Relaxed surfaces of SrSm4S5F5 (I4/mmm)

Miller indices refer to the conventional cell with roughly a = 3.9 Å, c = 70.5 Å. A slab's termination, or an adsorbate's site, needn't be the most stable one. Unless it was free, the lattice is the bulk crystal's, which may come from another functional.

A (001) slab (10 F, 10 S, 8 Sm and 2 Sr atoms), relaxed in r2SCAN with the first 20 atoms held:
30
Lattice="3.9042 0 0 0 3.9042 0 0 0 48.4581" pbc="T T F"
S 1.952 1.952 12.537
S 0 0 14.563
Sm 1.952 1.952 15.412
F 1.952 0 16.967
F 0 1.952 16.967
Sm 0 0 18.522
S 1.952 1.952 19.37
S 0 0 21.393
Sm 1.952 1.952 22.242
F 1.952 0 23.817
F 0 1.952 23.817
Sr 0 0 25.299
S 1.952 1.952 26.6
S 1.952 1.952 28.691
Sr 0 0 29.993
F 1.952 0 31.474
F 0 1.952 31.474
Sm 1.952 1.952 33.05
S 0 0 33.898
S 1.952 1.952 35.921
S 0 0 7.653
Sm 1.952 1.952 8.59
F 1.952 0 10.141
F 0 1.952 10.141
Sm 0 0 11.688
Sm 0 0 36.77
F 1.952 0 38.317
F 0 1.952 38.317
Sm 1.952 1.952 39.868
S 0 0 40.808

A (116) slab (40 F, 40 S, 32 Sm and 8 Sr atoms), relaxed in r2SCAN with the first 44 atoms held:
120
Lattice="5.5213 0 0 0 35.9903 0 0 0 26.2063" pbc="T T F"
S 2.761 14.068 11.207
S 2.761 26.031 11.199
Sm 0 14.894 11.402
F 1.38 9.439 11.531
F 4.141 9.439 11.531
Sm 0 3.989 11.66
S 0 28 11.664
S 2.761 4.814 11.855
Sm 2.761 28.825 11.86
F 1.38 23.374 11.989
F 4.141 23.374 11.989
Sm 2.761 17.92 12.118
S 0 6.783 12.321
S 0 18.746 12.313
Sm 2.761 7.609 12.516
F 1.38 2.138 12.641
F 4.141 2.138 12.641
Sr 0 31.8 12.563
S 2.761 20.718 12.779
S 2.761 33.067 12.863
Sm 0 21.543 12.974
F 1.38 16.089 13.103
F 4.141 16.089 13.103
Sm 0 10.635 13.232
S 2.761 35.102 13.344
S 2.761 11.461 13.427
Sr 0 0.378 13.643
F 1.38 30.041 13.565
F 4.141 30.041 13.565
Sm 2.761 24.57 13.69
S 0 13.433 13.893
S 0 25.396 13.885
Sm 2.761 14.258 14.089
F 1.38 8.804 14.217
F 4.141 8.804 14.217
Sm 2.761 3.353 14.347
S 2.761 27.364 14.351
S 0 4.179 14.542
Sm 0 28.19 14.546
F 1.38 22.739 14.676
F 4.141 22.739 14.676
Sm 0 17.285 14.804
S 2.761 6.148 15.008
S 2.761 18.111 15
S 2.763 2.911 7.112
Sr 0.002 2.539 7.894
S 2.861 12.696 7.917
F 4.111 17.274 8.027
Sm 0.066 12.022 8.188
F 1.257 31.017 8.177
F 4.267 31.021 8.179
S 5.514 26.557 8.337
S 0.155 14.747 8.526
Sm 2.752 25.874 8.557
Sm 2.933 15.449 8.809
S 0.004 5.454 8.937
F 1.297 10.146 8.907
F 4.322 10.126 8.918
Sm 2.763 4.772 9.118
S 2.759 28.52 9.053
Sm 5.52 29.462 9.132
F 1.482 23.995 9.347
F 4.001 23.999 9.344
Sm 5.353 18.595 9.547
Sr 2.76 32.159 9.454
S 2.768 7.501 9.639
S 2.612 19.406 9.586
Sm 0.013 8.224 9.853
F 1.322 2.871 9.988
F 4.201 2.872 9.988
S 0 33.792 10.022
S 5.454 21.326 10.09
Sm 2.729 22.17 10.319
F 1.395 16.744 10.38
S 0.001 35.837 10.392
Sm 2.793 11.155 10.471
F 4.141 16.702 10.535
S 0.017 12.141 10.838
Sr 2.761 1.124 10.87
Sm 5.511 25.12 10.887
F 1.392 30.663 10.896
F 4.129 30.663 10.896
F 1.392 1.515 15.31
F 4.129 1.516 15.31
Sm 0.01 7.059 15.32
Sr 2.76 31.055 15.336
S 5.504 20.038 15.368
F 1.381 15.476 15.671
Sm 2.728 21.024 15.735
F 4.127 15.435 15.827
S 5.52 32.332 15.814
Sm 2.792 10.009 15.887
S 0.068 10.853 16.116
F 1.32 29.307 16.218
F 4.2 29.308 16.218
S 0 34.377 16.184
Sm 5.509 23.955 16.353
S 2.91 12.772 16.62
S 2.753 24.678 16.568
Sm 0.169 13.584 16.66
Sr 2.762 0.019 16.752
F 1.52 8.179 16.863
F 4.04 8.184 16.86
Sm 0.001 2.717 17.075
Sm 2.758 27.407 17.088
S 2.762 3.659 17.153
F 4.225 22.032 17.299
F 1.199 22.053 17.289
S 5.517 26.725 17.269
Sm 2.588 16.729 17.397
Sm 2.769 6.305 17.649
S 5.366 17.431 17.68
S 0.007 5.622 17.869
F 1.254 1.158 18.027
F 4.264 1.162 18.029
Sm 5.456 20.157 18.019
F 1.411 14.904 18.179
S 2.66 19.482 18.29
Sr 5.519 29.64 18.312
S 2.758 29.268 19.095

A (101) slab (30 F, 30 S, 24 Sm and 6 Sr atoms), relaxed in r2SCAN with the first 34 atoms held:
90
Lattice="3.9042 0 0 -1.9521 35.0788 0 0 0 27.038" pbc="T T F"
F 0 31.039 11.357
S 1.952 33.818 11.512
S 0 0.827 11.628
F 1.952 3.605 11.783
Sm 0 5.179 11.871
S 0 8.045 12.03
F 1.952 10.445 12.164
Sm 0 11.998 12.251
S 0 14.868 12.411
F 1.952 17.268 12.544
Sm 0 18.82 12.631
S 0 21.691 12.791
F 1.952 24.091 12.925
Sm 0 25.643 13.011
S 0 28.51 13.171
F 1.952 30.93 13.306
Sr 0 32.41 13.388
Sr 1.952 2.017 13.65
F 0 3.497 13.732
S 1.952 5.917 13.867
Sm 1.952 8.784 14.027
F 0 10.336 14.113
S 1.952 12.736 14.247
Sm 1.952 15.607 14.407
F 0 17.159 14.494
S 1.952 19.559 14.627
Sm 1.952 22.429 14.787
F 0 23.982 14.874
S 1.952 26.382 15.008
Sm 1.952 29.248 15.167
F 0 30.822 15.255
S 1.952 33.6 15.41
S 0 0.609 15.526
F 1.952 3.388 15.681
F 1.952 5.267 6.919
F 1.952 12.132 7.42
F 1.952 18.972 7.792
Sm 0 5.753 7.981
S 0 8.433 8.147
F 1.952 25.589 8.22
S 1.952 34.935 8.286
Sm 0 12.645 8.451
S 0 15.3 8.516
Sm 0 19.479 8.823
S 0 22.129 8.894
F 0 3.518 8.954
Sm 0 26.158 9.219
S 0 28.795 9.175
Sr 0 32.723 9.304
Sr 1.952 1.89 9.386
F 1.952 31.383 9.563
S 1.952 6.026 9.981
Sm 1.952 8.943 10.094
F 0 10.657 10.13
S 1.952 12.978 10.428
Sm 1.952 15.811 10.48
F 0 17.492 10.521
S 1.952 19.798 10.805
Sm 1.952 22.63 10.866
F 0 24.28 10.922
Sm 1.952 29.569 11.123
S 1.952 26.618 11.193
S 0 7.809 15.845
Sm 0 4.858 15.915
F 1.952 10.147 16.116
Sm 0 11.797 16.172
S 0 14.629 16.233
F 1.952 16.935 16.517
Sm 0 18.616 16.558
S 0 21.449 16.61
F 1.952 23.77 16.908
Sm 0 25.484 16.944
S 0 28.401 17.057
F 0 3.044 17.475
Sr 1.952 1.704 17.734
Sr 0 32.537 17.652
Sm 1.952 8.269 17.819
S 1.952 5.632 17.863
S 1.952 12.298 18.144
F 1.952 30.909 18.084
Sm 1.952 14.948 18.215
S 1.952 19.127 18.522
Sm 1.952 21.782 18.587
F 0 8.838 18.818
S 1.952 34.571 18.752
S 1.952 25.994 18.891
Sm 1.952 28.674 19.057
F 0 15.455 19.246
F 0 22.295 19.618
F 0 29.16 20.119

A (118) slab (40 F, 40 S, 32 Sm and 8 Sr atoms), relaxed in r2SCAN with the first 45 atoms held:
120
Lattice="5.5213 0 0 2.7607 36.724 0 0 0 26.808" pbc="T T F"
S 5.521 33.571 11.383
Sm 2.761 15.695 11.536
S 5.521 16.504 11.791
F 4.141 21.144 11.807
F 6.902 21.144 11.807
S 5.521 25.78 11.821
Sr 2.761 34.812 11.774
Sm 5.521 8.347 12.114
Sm 2.761 26.589 12.077
S 2.761 9.156 12.37
F 1.38 13.796 12.385
F 4.141 13.796 12.385
S 2.761 18.436 12.401
Sm 2.761 1.003 12.694
Sm 5.521 19.245 12.656
S 5.521 1.813 12.949
F 1.38 6.449 12.963
F 4.141 6.449 12.963
S 5.521 11.089 12.979
Sr 5.521 29.505 12.996
Sm 2.761 11.898 13.234
S 2.761 30.746 13.387
F 4.141 35.81 13.536
F 6.902 35.81 13.536
S 2.761 3.742 13.557
Sm 2.761 22.211 13.591
Sm 5.521 4.551 13.812
S 5.521 23.021 13.846
F 4.141 27.677 13.867
F 6.902 27.677 13.867
S 2.761 32.74 14.016
Sm 5.521 14.864 14.169
S 2.761 15.674 14.424
F 4.141 20.313 14.44
F 6.902 20.313 14.44
Sr 5.521 33.982 14.407
S 2.761 24.95 14.454
Sm 2.761 7.517 14.747
Sm 5.521 25.759 14.709
S 5.521 8.326 15.002
F 1.38 12.966 15.018
F 4.141 12.966 15.018
S 5.521 17.606 15.034
Sm 5.521 0.173 15.327
Sm 2.761 18.415 15.289
Sr 5.521 31.139 7.767
S 2.761 32.511 7.783
S 5.521 24.65 8.406
S 2.761 34.499 8.535
F 4.275 29.346 8.552
F 6.768 29.346 8.551
Sm 2.761 23.957 8.671
S 2.761 17.327 8.985
Sm 5.521 16.594 9.182
S 2.761 26.627 9.194
Sr 5.521 35.596 9.195
F 4.017 22.004 9.253
F 7.025 22.004 9.253
Sm 5.521 27.385 9.482
S 5.521 9.978 9.56
Sm 2.761 9.279 9.761
F 1.266 14.669 9.821
F 4.255 14.669 9.821
S 5.521 19.272 9.795
S 2.761 2.555 9.93
Sm 2.761 20.068 10.048
Sr 2.761 30.214 10.24
Sm 5.521 2.069 10.35
F 1.497 7.317 10.398
F 4.024 7.317 10.398
S 2.761 11.935 10.365
Sm 5.521 12.744 10.626
S 5.521 31.624 10.625
F 4.119 36.671 10.791
F 6.923 36.671 10.791
S 5.521 4.644 10.898
Sm 5.521 22.964 10.899
Sm 2.761 5.462 11.221
F 4.156 28.485 11.201
F 6.886 28.485 11.201
S 2.761 23.884 11.311
S 2.761 1.073 15.484
F 1.372 5.646 15.543
F 4.149 5.646 15.543
S 2.761 10.234 15.498
Sr 2.761 28.585 15.765
S 5.521 2.937 16.043
Sm 5.521 11.159 15.952
S 5.521 29.887 16.042
F 4.13 35.05 16.116
F 6.912 35.05 16.116
Sm 5.521 21.372 16.217
S 2.761 22.137 16.423
Sm 2.761 3.811 16.537
F 4.107 26.64 16.474
F 6.936 26.64 16.474
S 5.521 31.894 16.719
Sm 2.761 14.054 16.787
S 5.521 14.832 17.016
F 4.252 19.41 17.01
F 6.791 19.41 17.01
Sm 2.761 24.784 17.078
Sm 5.521 6.7 17.335
S 5.521 24.003 17.313
Sr 2.761 33.341 17.413
S 2.761 7.497 17.575
F 1.507 12.104 17.573
F 4.014 12.104 17.573
Sm 5.521 17.518 17.651
S 2.761 16.762 17.832
Sm 5.521 36.035 17.958
S 5.521 0.277 18.087
F 1.251 4.824 18.111
F 4.27 4.824 18.111
Sm 2.761 10.148 18.156
S 5.521 9.463 18.391
Sm 5.521 2.834 18.735
F 4.256 34.439 18.786
F 6.786 34.439 18.786
S 2.761 2.214 18.953

A (118) slab (40 F, 40 S, 32 Sm and 8 Sr atoms), relaxed in r2SCAN with the first 52 atoms held:
120
Lattice="5.5213 0 0 2.7607 36.724 0 0 0 26.533" pbc="T T F"
S 2.761 4.303 11.197
F 1.38 8.94 11.212
F 4.141 8.94 11.212
S 2.761 13.579 11.227
Sr 2.761 31.995 11.244
Sm 5.521 14.389 11.482
S 5.521 33.236 11.636
F 1.38 1.576 11.785
F 4.141 1.576 11.785
S 5.521 6.232 11.806
Sm 5.521 24.702 11.839
Sm 2.761 7.042 12.061
S 2.761 25.511 12.095
F 4.141 30.167 12.115
F 6.902 30.167 12.115
S 5.521 35.231 12.264
Sm 2.761 17.355 12.418
S 5.521 18.164 12.673
F 4.141 22.804 12.688
F 6.902 22.804 12.688
S 5.521 27.44 12.703
Sr 2.761 36.472 12.656
Sm 5.521 10.008 12.996
Sm 2.761 28.249 12.958
S 2.761 10.817 13.251
F 1.38 15.457 13.266
F 4.141 15.457 13.266
S 2.761 20.096 13.282
Sm 5.521 20.906 13.537
Sm 2.761 2.664 13.575
S 5.521 3.473 13.83
F 1.38 8.109 13.845
F 4.141 8.109 13.845
S 5.521 12.749 13.86
Sr 5.521 31.165 13.877
Sm 2.761 13.558 14.115
S 2.761 32.406 14.269
F 1.38 0.746 14.418
F 4.141 0.746 14.418
S 2.761 5.402 14.438
Sm 2.761 23.872 14.472
Sm 5.521 6.212 14.694
S 5.521 24.681 14.727
F 4.141 29.337 14.748
F 6.902 29.337 14.748
S 2.761 34.401 14.897
Sm 5.521 16.525 15.051
S 2.761 17.334 15.306
F 4.141 21.974 15.321
F 6.902 21.974 15.321
S 2.761 26.61 15.336
Sr 5.521 35.642 15.289
S 2.761 12.446 7.843
Sm 5.521 11.807 8.064
F 1.374 17.058 8.219
F 4.147 17.058 8.219
S 5.521 5.228 8.347
Sm 2.761 4.506 8.568
F 1.253 9.808 8.657
F 4.268 9.808 8.657
S 5.521 14.383 8.708
Sr 5.521 32.817 8.74
S 2.761 34.024 8.848
Sm 2.761 15.406 8.868
F 1.415 2.581 9.133
F 4.106 2.581 9.133
S 2.761 7.119 9.226
S 5.521 26.368 9.289
Sm 5.521 7.922 9.446
S 2.761 36.058 9.441
Sm 2.761 25.592 9.475
F 4.269 31.015 9.533
F 6.774 31.015 9.533
Sm 5.521 18.11 9.729
Sr 2.761 0.725 9.915
S 2.761 19.03 10.141
F 4.036 23.717 10.126
F 7.007 23.717 10.126
S 2.761 28.272 10.122
Sm 2.761 10.796 10.245
Sm 5.521 29.086 10.353
F 1.385 16.266 10.737
F 4.136 16.266 10.737
S 5.521 20.901 10.685
Sm 5.521 3.472 10.837
S 5.521 11.65 10.753
Sm 2.761 21.715 10.916
Sm 2.761 9.129 15.594
Sm 5.521 27.45 15.659
S 5.521 9.965 15.908
F 1.383 14.632 15.913
F 4.138 14.632 15.913
S 5.521 19.192 15.858
Sm 5.521 1.818 16.166
Sm 2.761 20.204 16.2
S 2.761 2.641 16.436
F 1.498 7.253 16.402
F 4.024 7.253 16.402
Sm 5.521 12.575 16.488
Sr 2.761 30.188 16.609
S 2.761 12.029 16.819
Sm 2.761 5.298 17.048
F 4.011 36.633 17
F 7.031 36.633 17
Sm 5.521 23.063 17.079
S 5.521 31.586 17.119
S 5.521 4.588 17.251
S 2.761 23.776 17.339
F 4.108 28.332 17.398
F 6.935 28.332 17.398
Sm 2.761 15.927 17.514
S 5.521 33.623 17.703
Sr 2.761 34.814 17.778
F 4.273 21.075 17.897
F 6.77 21.075 17.897
Sm 2.761 26.422 17.951
S 5.521 16.281 18.088
S 5.521 25.688 18.213
Sm 5.521 19.153 18.461
S 2.761 18.464 18.675

A (103) slab (30 F, 30 S, 24 Sm and 6 Sr atoms), relaxed in r2SCAN with the first 34 atoms held:
90
Lattice="3.9042 0 0 -1.9521 35.5106 0 0 0 26.6837" pbc="T T F"
S 1.952 32.548 11.244
F 0 8.923 11.252
S 1.952 11.294 11.649
F 1.952 22.724 11.581
S 1.952 34.61 11.589
Sm 0 24.258 11.837
F 1.952 1.845 12.048
Sm 1.952 14.129 12.123
Sm 0 3.399 12.308
S 0 27.09 12.311
F 0 15.663 12.379
F 1.952 29.481 12.71
S 0 6.231 12.781
S 1.952 18.033 12.776
Sr 0 30.942 12.955
F 1.952 8.601 13.178
Sm 1.952 20.869 13.25
Sm 0 10.135 13.434
F 0 22.402 13.506
Sr 1.952 0.061 13.729
S 0 12.97 13.908
S 1.952 24.773 13.902
F 0 1.523 13.973
F 1.952 15.341 14.305
S 1.952 3.913 14.373
Sm 1.952 27.605 14.376
Sm 0 16.875 14.561
F 0 29.159 14.636
Sm 1.952 6.746 14.847
S 0 19.71 15.035
F 0 8.279 15.103
S 1.952 31.904 15.095
F 1.952 22.081 15.431
S 1.952 33.966 15.44
F 1.952 25.155 6.71
F 1.952 3.814 7.417
F 0 15.147 7.432
S 1.952 11.794 7.734
Sm 0 25.444 7.86
S 1.952 34.009 8.145
Sm 1.952 14.361 8.281
S 0 27.921 8.442
Sm 0 4.27 8.497
F 0 21.983 8.476
S 0 6.881 8.877
S 1.952 18.539 8.868
Sr 0 31.775 8.927
F 1.952 30.378 9.074
F 0 1.981 9.293
Sm 1.952 21.124 9.387
Sr 1.952 0.391 9.486
F 1.952 9.314 9.463
Sm 0 10.722 9.534
S 1.952 24.912 9.798
S 0 13.576 10.141
F 1.952 15.947 10.352
Sm 1.952 28.459 10.422
S 1.952 4.403 10.527
Sm 0 17.557 10.682
Sm 1.952 7.397 10.834
F 0 29.866 10.782
S 0 20.378 11.208
S 1.952 10.626 15.475
Sm 0 23.607 15.85
F 1.952 1.137 15.902
Sm 1.952 13.447 16.002
S 0 26.6 16.156
Sm 0 2.544 16.261
F 0 15.057 16.332
S 1.952 17.427 16.542
S 0 6.092 16.886
Sm 1.952 20.282 17.15
F 0 21.69 17.221
Sr 0 30.612 17.198
Sm 0 9.879 17.297
F 1.952 29.023 17.391
F 0 0.625 17.609
S 0 12.465 17.816
S 1.952 24.122 17.807
Sr 0 34.739 17.756
S 1.952 3.082 18.242
F 1.952 9.021 18.208
Sm 1.952 26.734 18.187
Sm 0 16.643 18.403
S 1.952 32.506 18.539
Sm 1.952 5.56 18.824
S 0 19.21 18.95
F 1.952 15.857 19.251
F 0 27.189 19.267
F 0 5.849 19.974

A (107) slab (30 F, 30 S, 24 Sm and 6 Sr atoms), relaxed in r2SCAN with the first 40 atoms held:
90
Lattice="3.9042 0 0 -1.9521 37.5956 0 0 0 27.2255" pbc="T T F"
F 1.952 2.148 11.367
Sm 1.952 7.791 11.473
F 1.952 24.099 11.55
Sm 1.952 29.723 11.649
S 0 14.075 11.83
S 1.952 19.263 11.758
Sm 0 3.616 11.94
F 0 9.239 12.038
Sm 0 25.548 12.115
F 0 31.191 12.221
Sr 1.952 0.058 12.647
F 1.952 16.315 12.703
Sm 1.952 21.941 12.803
S 1.952 11.478 12.912
S 0 6.291 12.983
F 0 1.438 13.186
S 0 28.223 13.159
S 1.952 33.784 13.233
Sm 0 17.763 13.269
F 0 23.39 13.369
F 1.952 8.53 13.857
Sm 1.952 14.156 13.957
F 1.952 30.481 14.04
S 1.952 35.732 13.993
S 1.952 3.696 14.067
S 1.952 25.629 14.242
S 0 20.441 14.314
Sm 0 9.978 14.422
F 0 15.605 14.522
Sr 0 31.862 14.578
F 1.952 0.729 15.004
Sm 1.952 6.372 15.11
F 1.952 22.68 15.187
Sm 1.952 28.304 15.286
S 1.952 17.844 15.396
S 0 12.656 15.467
Sm 0 2.197 15.577
F 0 7.82 15.676
Sm 0 24.129 15.752
F 0 29.772 15.858
F 1.952 5.229 7.12
F 1.952 27.371 7.319
S 1.952 20.366 8.028
F 0 2.803 8.253
Sm 0 5.347 8.28
F 0 23.873 8.317
Sm 0 27.468 8.491
Sr 1.952 1.563 8.983
Sm 1.952 22.782 9.001
F 1.952 17.44 9.114
S 1.952 12.986 9.255
S 0 7.643 9.441
S 1.952 35.373 9.486
Sm 0 19.048 9.59
S 0 29.745 9.563
S 1.952 4.716 10.232
S 1.952 37.33 10.268
F 1.952 9.996 10.372
Sm 1.952 15.425 10.395
S 1.952 26.701 10.374
Sm 0 11.447 10.669
F 0 16.871 10.748
S 0 21.816 10.693
F 1.952 31.932 10.688
Sr 0 33.329 10.832
Sr 0 36.186 16.393
S 1.952 10.104 16.532
F 1.952 15.049 16.477
F 1.952 37.583 16.538
Sm 1.952 20.472 16.557
Sm 0 16.494 16.831
S 0 5.219 16.852
F 0 21.923 16.854
S 0 27.203 16.993
S 1.952 32.185 16.957
Sm 1.952 12.872 17.636
S 1.952 2.175 17.663
S 1.952 34.142 17.739
S 1.952 24.276 17.785
S 0 18.934 17.97
F 0 14.48 18.111
Sm 0 9.138 18.224
Sr 0 30.357 18.242
Sm 1.952 4.452 18.734
F 1.952 8.047 18.908
Sm 1.952 26.573 18.945
F 1.952 29.117 18.972
S 0 11.553 19.198
F 0 4.549 19.906
F 0 26.69 20.106

A (001) slab (10 F, 10 S, 8 Sm and 2 Sr atoms), relaxed in r2SCAN with the first 20 atoms held:
30
Lattice="3.9042 0 0 0 3.9042 0 0 0 48.4614" pbc="T T F"
S 1.952 1.952 12.537
S 0 0 14.563
Sm 1.952 1.952 15.412
F 1.952 0 16.967
F 0 1.952 16.967
Sm 0 0 18.522
S 1.952 1.952 19.37
S 0 0 21.397
Sm 1.952 1.952 22.245
F 1.952 0 23.8
F 0 1.952 23.8
Sm 0 0 25.355
S 1.952 1.952 26.203
S 0 0 28.226
Sm 1.952 1.952 29.075
F 1.952 0 30.65
F 0 1.952 30.65
Sr 0 0 32.132
S 1.952 1.952 33.433
S 1.952 1.952 35.524
S 0 0 7.654
Sm 1.952 1.952 8.591
F 1.952 0 10.141
F 0 1.952 10.141
Sm 0 0 11.688
Sr 0 0 36.832
F 1.952 0 38.309
F 0 1.952 38.309
Sm 1.952 1.952 39.883
S 0 0 40.823
